Relaxed surfaces of Mo5As4 (I4/m)

Miller indices refer to the conventional cell with roughly a = 9.6 Å, c = 3.3 Å. A slab's termination, or an adsorbate's site, needn't be the most stable one. Unless it was free, the lattice is the bulk crystal's, which may come from another functional.

A (110) slab (8 As and 10 Mo atoms), relaxed in r2SCAN:
18
Lattice="3.2959 0 0 1.6479 6.8024 0 0 0 26.0424" pbc="T T F"
As 1.648 5.341 7.201
Mo 1.648 0.476 7.661
As 3.296 2.372 7.959
Mo 3.296 4.589 9.101
Mo 1.648 6.746 9.586
Mo 1.648 2.184 10.11
As 1.648 4.46 11.151
As 3.296 1.528 11.898
Mo 3.296 6.262 11.868
As 3.296 5.275 14.144
Mo 3.296 0.54 14.175
As 1.648 2.342 14.891
Mo 1.648 4.618 15.933
Mo 1.648 0.057 16.457
Mo 3.296 2.213 16.942
As 3.296 4.43 18.083
Mo 1.648 6.326 18.381
As 1.648 1.462 18.841
